Relaxed structures: Fm-3m ThO2(111) on F-43m GaAs(111)B

4 cells of ThO2(111) on 4 of GaAs(111)B, with [1-10] along [10-1]; the film is strained by +1.1% and +1.1% in the plane and −1.2% along its normal. The learned potential PET-MAD placed the film on the substrate, for up to three pairs of terminations. DFT then relaxed up to 6 Å on each side of the interface, with the rest of the substrate held and the rest of the film rigid, and the same atoms of each slab alone.

The interface (28 As, 28 Ga, 48 O and 24 Th atoms), relaxed in r2SCAN+rVV10:
128
Lattice="7.9899 0 0 -3.9949 6.9194 0 0 0 53.76" pbc="T T F"
Ga 3.992 2.481 6.893
Ga -2.154 5.673 6.893
Ga 2.153 5.671 6.889
As -0.003 0.291 6.977
As -1.746 3.308 6.975
As 1.741 3.31 6.974
As 0 6.915 7.037
Ga 0.002 0.004 9.458
Ga -1.991 3.454 9.458
Ga 1.993 3.455 9.455
Ga 0.003 6.918 9.533
As 1.993 1.155 10.322
As 6.001 1.155 10.323
As 0.002 4.604 10.322
As 3.996 4.611 10.312
Ga 1.998 1.153 12.759
Ga 5.992 1.153 12.759
Ga 0 4.613 12.759
Ga 3.995 4.613 12.759
As 0 2.307 13.575
As 3.995 2.307 13.575
As -1.998 5.766 13.575
As 1.998 5.766 13.575
Ga 0 2.307 16.021
Ga 3.995 2.307 16.021
Ga -1.998 5.766 16.021
Ga 1.998 5.766 16.021
As 0 0 16.837
As 3.995 0 16.837
As -1.997 3.46 16.837
As 1.997 3.46 16.837
Ga 0 0 19.283
Ga 3.995 0 19.283
Ga -1.997 3.46 19.283
Ga 1.997 3.46 19.283
As 1.998 1.153 20.099
As 5.992 1.153 20.099
As 0 4.613 20.099
As 3.995 4.613 20.099
Ga 1.998 1.153 22.545
Ga 5.992 1.153 22.545
Ga 0 4.613 22.545
Ga 3.995 4.613 22.545
As -0.013 2.314 23.307
As 4.005 2.313 23.312
As -1.998 5.754 23.313
As 1.996 5.767 23.495
Ga -0.122 2.377 25.723
Ga 4.105 2.381 25.729
Ga -2.008 5.636 25.73
Ga 1.974 5.784 26.044
As 0.078 0.054 26.643
As 1.991 3.369 26.638
As 3.88 0.068 26.66
As 5.989 3.463 26.844
Ga 1.966 1.176 27.75
O 1.98 1.168 29.56
O 5.976 1.142 29.699
O 0.005 4.639 29.698
O 3.959 4.638 29.702
Th 5.977 3.473 30.279
Th 1.983 3.545 30.359
Th 0.046 6.898 30.358
Th 3.917 6.896 30.359
O 0.03 2.294 31.132
O 3.933 2.293 31.133
O -2.013 5.832 31.132
O 1.982 5.779 31.172
O 5.978 3.473 32.644
O 4.001 0 32.704
O 7.954 0.001 32.703
O 1.982 3.497 32.704
Th -0.016 2.321 33.485
Th 3.982 2.321 33.485
Th -2.012 5.777 33.485
Th 1.983 5.779 33.535
O 1.983 1.166 34.272
O 5.978 1.178 34.292
O -0.025 4.62 34.292
O 3.991 4.62 34.292
O -0.014 2.319 35.907
O 3.981 2.319 35.907
O -2.011 5.779 35.907
O 1.984 5.779 35.907
Th 1.984 1.166 36.694
Th 5.978 1.166 36.694
Th -0.014 4.626 36.694
Th 3.981 4.626 36.694
O 3.981 0.013 37.481
O 7.976 0.013 37.481
O 1.984 3.472 37.481
O 5.979 3.472 37.481
O 1.984 1.166 39.096
O 5.979 1.166 39.096
O -0.014 4.626 39.096
O 3.981 4.626 39.096
Th 3.981 0.013 39.882
Th 7.976 0.013 39.882
Th 1.984 3.472 39.882
Th 5.978 3.472 39.882
O -0.014 2.319 40.67
O 3.981 2.319 40.67
O -2.011 5.779 40.67
O 1.984 5.779 40.67
O 3.981 0.013 42.284
O 7.976 0.013 42.284
O 1.984 3.472 42.284
O 5.979 3.472 42.284
Th -0.017 2.319 43.082
Th 3.978 2.319 43.082
Th -2.014 5.779 43.082
Th 1.98 5.779 43.082
O 1.984 1.165 43.884
O 5.979 1.165 43.884
O -0.014 4.625 43.884
O 3.981 4.625 43.884
O -0.015 2.322 45.39
O 3.98 2.322 45.39
O -2.013 5.782 45.39
O 1.982 5.782 45.39
Th 1.98 1.165 46.215
Th 5.975 1.165 46.215
Th -0.017 4.624 46.215
Th 3.978 4.624 46.215
O 3.976 0.014 46.92
O 7.971 0.014 46.92
O 1.979 3.474 46.92
O 5.974 3.474 46.92

The strained slab of Fm-3m ThO2(111) alone (48 O and 24 Th atoms), relaxed in r2SCAN+rVV10:
72
Lattice="7.9899 0 0 -3.9949 6.9194 0 0 0 30.72" pbc="T T F"
O 1.99 1.16 6.681
O 5.985 1.16 6.681
O -0.007 4.62 6.681
O 3.988 4.62 6.681
Th 3.988 0.006 7.412
Th 7.983 0.006 7.412
Th 1.991 3.466 7.412
Th 5.986 3.466 7.412
O -0.007 2.313 8.222
O 3.988 2.313 8.222
O -2.005 5.773 8.222
O 1.99 5.773 8.222
O 3.988 0.006 9.759
O 7.983 0.006 9.759
O 1.99 3.466 9.759
O 5.985 3.466 9.759
Th -0.007 2.313 10.571
Th 3.988 2.313 10.571
Th -2.005 5.772 10.571
Th 1.99 5.772 10.571
O 1.99 1.159 11.363
O 5.985 1.159 11.363
O -0.007 4.619 11.363
O 3.988 4.619 11.363
O -0.008 2.313 12.98
O 3.987 2.313 12.98
O -2.005 5.772 12.98
O 1.99 5.772 12.98
Th 1.99 1.159 13.767
Th 5.985 1.159 13.767
Th -0.008 4.619 13.767
Th 3.987 4.619 13.767
O 3.988 0.006 14.555
O 7.982 0.006 14.555
O 1.99 3.466 14.555
O 5.985 3.466 14.555
O 1.99 1.159 16.169
O 5.985 1.159 16.169
O -0.008 4.619 16.169
O 3.987 4.619 16.169
Th 3.987 0.006 16.956
Th 7.982 0.006 16.956
Th 1.99 3.466 16.956
Th 5.985 3.466 16.956
O -0.007 2.313 17.743
O 3.988 2.313 17.743
O -2.005 5.772 17.743
O 1.99 5.772 17.743
O 3.987 0.006 19.358
O 7.982 0.006 19.358
O 1.99 3.466 19.358
O 5.985 3.466 19.358
Th -0.011 2.313 20.155
Th 3.984 2.313 20.155
Th -2.008 5.772 20.155
Th 1.987 5.772 20.155
O 1.99 1.159 20.958
O 5.985 1.159 20.958
O -0.007 4.619 20.958
O 3.988 4.619 20.958
O -0.009 2.316 22.464
O 3.986 2.316 22.464
O -2.006 5.775 22.464
O 1.989 5.775 22.464
Th 1.987 1.158 23.289
Th 5.982 1.158 23.289
Th -0.011 4.618 23.289
Th 3.984 4.618 23.289
O 3.983 0.008 23.993
O 7.978 0.008 23.993
O 1.985 3.468 23.993
O 5.98 3.468 23.993

The interface (28 As, 28 Ga, 48 O and 24 Th atoms), relaxed in r2SCAN+rVV10:
128
Lattice="7.9899 0 0 -3.9949 6.9194 0 0 0 56" pbc="T T F"
As -2.003 5.761 6.859
Ga -2.003 3.704 8.417
Ga -3.782 6.794 8.426
Ga -0.223 6.79 8.428
As 5.984 1.148 8.946
Ga 1.994 3.463 9.301
As 1.994 1.129 9.566
As -0.03 4.619 9.566
As 4.017 4.624 9.569
Ga 5.992 1.155 11.663
Ga 1.997 1.166 11.987
Ga 0.011 4.606 11.987
Ga 3.985 4.607 11.99
As 0 2.307 12.722
As 3.995 2.307 12.722
As -1.998 5.766 12.722
As 1.998 5.766 12.722
Ga 0 2.307 15.168
Ga 3.995 2.307 15.168
Ga -1.998 5.766 15.168
Ga 1.998 5.766 15.168
As 0 0 15.983
As 3.995 0 15.983
As -1.997 3.46 15.983
As 1.997 3.46 15.983
Ga 0 0 18.43
Ga 3.995 0 18.43
Ga -1.997 3.46 18.43
Ga 1.997 3.46 18.43
As 1.998 1.153 19.245
As 5.992 1.153 19.245
As 0 4.613 19.245
As 3.995 4.613 19.245
Ga 1.998 1.153 21.692
Ga 5.992 1.153 21.692
Ga 0 4.613 21.692
Ga 3.995 4.613 21.692
As 0 2.307 22.507
As 3.995 2.307 22.507
As -1.998 5.766 22.507
As 1.998 5.766 22.507
Ga -0.007 2.29 24.949
Ga 2.01 5.782 24.949
Ga 3.986 2.313 24.979
Ga -2.016 5.778 24.95
As -0.002 0.003 25.731
As -1.97 3.481 25.78
As 1.953 3.486 25.778
As -0.004 6.887 25.78
Ga -0.001 0.001 28.153
Ga 3.989 0.5 28.173
Ga 2.422 3.216 28.166
Ga 5.557 3.217 28.173
As 1.917 1.122 29.21
As 6.066 1.112 29.207
As 3.983 4.7 29.21
O 0 2.334 31.833
O -1.982 5.766 31.821
O 1.982 5.766 31.834
O 3.994 2.316 31.855
Th 2.001 1.165 32.575
Th 5.99 1.164 32.576
Th 0 4.622 32.597
Th 3.994 4.618 32.575
O 0.002 0.008 33.374
O 3.994 0.009 33.391
O -1.998 3.47 33.391
O 1.999 3.468 33.391
O 1.997 1.161 34.936
O 5.995 1.161 34.934
O 0.001 4.622 34.933
O 3.996 4.624 34.936
Th 0.002 0.009 35.74
Th 3.996 0.011 35.745
Th -1.998 3.467 35.745
Th 2.001 3.467 35.745
O 0.001 2.316 36.534
O 3.997 2.315 36.534
O -1.995 5.774 36.533
O 1.998 5.775 36.534
O 0.002 0.008 38.152
O 3.997 0.008 38.152
O -1.995 3.468 38.152
O 2 3.468 38.152
Th 0.002 2.315 38.938
Th 3.997 2.315 38.938
Th -1.995 5.775 38.938
Th 1.999 5.775 38.938
O 2 1.162 39.726
O 5.995 1.162 39.726
O 0.002 4.621 39.726
O 3.997 4.621 39.726
O 0.002 2.315 41.34
O 3.997 2.315 41.34
O -1.995 5.775 41.34
O 2 5.775 41.34
Th 1.999 1.162 42.127
Th 5.994 1.162 42.127
Th 0.002 4.621 42.127
Th 3.997 4.621 42.127
O 0.002 0.008 42.915
O 3.997 0.008 42.915
O -1.995 3.468 42.915
O 2 3.468 42.915
O 2 1.162 44.529
O 5.995 1.162 44.529
O 0.002 4.621 44.529
O 3.997 4.621 44.529
Th -0.001 0.008 45.327
Th 3.994 0.008 45.327
Th -1.999 3.468 45.327
Th 1.996 3.468 45.327
O 0.002 2.314 46.129
O 3.997 2.314 46.129
O -1.995 5.774 46.129
O 2 5.774 46.129
O 0.001 0.011 47.635
O 3.996 0.011 47.635
O -1.997 3.471 47.635
O 1.998 3.471 47.635
Th -0.001 2.314 48.46
Th 3.994 2.314 48.46
Th -1.999 5.774 48.46
Th 1.996 5.774 48.46
O 1.995 1.163 49.165
O 5.99 1.163 49.165
O -0.003 4.623 49.165
O 3.992 4.623 49.165
